Relaxed surfaces of Rb2Si4O9 (P63/m)

Miller indices refer to the conventional cell with roughly a = 6.8 Å, c = 9.6 Å. A slab's termination, or an adsorbate's site, needn't be the most stable one. Unless it was free, the lattice is the bulk crystal's, which may come from another functional.

A (0001) slab (72 O, 16 Rb and 32 Si atoms), relaxed in r2SCAN with the first 68 atoms held:
120
Lattice="6.7419 0 0 0 11.6773 0 0 0 35.0105" pbc="T T F"
O 5.293 0.22 12.728
O 0.915 1.145 12.728
O 3.905 4.474 12.728
O 1.922 6.059 12.728
O 4.286 6.984 12.728
O 0.534 10.312 12.728
Rb 0 3.892 13.18
Rb 3.371 9.731 13.18
Si 0 0 13.746
Si 3.371 5.839 13.746
Rb 3.371 1.946 14.312
Rb 0 7.785 14.312
O 6.208 1.365 14.764
O 2.456 4.694 14.764
O 4.82 5.619 14.764
O 2.837 7.204 14.764
O 5.827 10.532 14.764
O 1.449 11.457 14.764
Si 6.453 2.143 16.135
O 1.165 2.925 16.135
O 5.322 3.367 16.135
Si 1.659 4.517 16.135
Si 5.372 5.017 16.135
O 0.255 5.385 16.135
Si 3.082 7.982 16.135
O 4.536 8.764 16.135
O 1.951 9.206 16.135
Si 5.03 10.355 16.135
Si 2.001 10.856 16.135
O 3.626 11.223 16.135
O 6.208 1.365 17.505
O 2.456 4.694 17.505
O 4.82 5.619 17.505
O 2.837 7.204 17.505
O 5.827 10.532 17.505
O 1.449 11.457 17.505
Rb 3.371 1.946 17.957
Rb 0 7.785 17.957
Si 0 0 18.523
Si 3.371 5.839 18.523
Rb 0 3.892 19.089
Rb 3.371 9.731 19.089
O 5.293 0.22 19.542
O 0.915 1.145 19.542
O 3.905 4.474 19.542
O 1.922 6.059 19.542
O 4.286 6.984 19.542
O 0.534 10.312 19.542
O 3.116 0.454 20.912
Si 4.741 0.821 20.912
Si 1.712 1.322 20.912
O 4.791 2.471 20.912
O 2.206 2.914 20.912
Si 3.66 3.695 20.912
O 6.486 6.292 20.912
Si 1.37 6.66 20.912
Si 5.083 7.161 20.912
O 1.42 8.31 20.912
O 5.577 8.752 20.912
Si 0.289 9.534 20.912
O 5.293 0.22 22.283
O 0.915 1.145 22.283
O 3.905 4.474 22.283
O 1.922 6.059 22.283
O 4.286 6.984 22.283
O 0.534 10.312 22.283
Rb 0 3.892 22.735
Rb 3.371 9.731 22.735
Rb 2.379 1.62 7.528
O 3.325 5.847 7.693
O 0.072 0.111 7.782
Rb 5.974 6.313 8.075
O 1.522 3.969 8.391
Rb 2.706 8.507 8.596
Rb 5.886 2.979 8.65
Si 2.586 5.069 8.855
Si 6.74 11.618 9.329
O 3.736 4.349 9.908
O 1.779 6.106 9.917
O 5.254 0.27 9.974
O 0.964 1.103 10.021
O 4.414 7.196 9.955
O 0.488 10.197 9.971
O 4.785 2.467 11.349
O 1.447 8.279 11.347
O 3.101 0.445 11.381
Si 4.691 0.826 11.395
Si 1.747 1.357 11.411
Si 3.639 3.68 11.373
O 6.453 6.306 11.444
Si 1.311 6.629 11.368
Si 5.073 7.238 11.361
Si 0.307 9.455 11.42
O 2.195 2.917 11.457
O 5.596 8.804 11.577
Si 3.265 5.987 23.203
Si 0.024 11.527 23.211
O 2.985 7.47 24.188
O 5.674 10.686 24.211
O 2.897 4.989 24.446
O 1.269 11.52 24.378
Rb 4.072 2.047 24.704
Rb 6.707 7.504 24.68
O 0.492 2.89 25.249
Si 3.176 8.097 25.701
O 5.114 4.6 25.815
O 4.647 8.824 25.839
Si 5.178 10.451 25.768
O 2.071 9.358 25.882
Si 1.429 10.998 25.933
Si 2.545 5.132 26.04
O 0.901 5.356 26.135
O 3.928 11.353 26.079
Si 6.526 4.129 26.25
O 6.658 10.589 26.518
Si 1.356 2.436 26.624
O 2.646 3.542 26.627
O 3.044 6.663 26.563
O 1.663 0.85 26.706
O 0.227 3.188 27.572
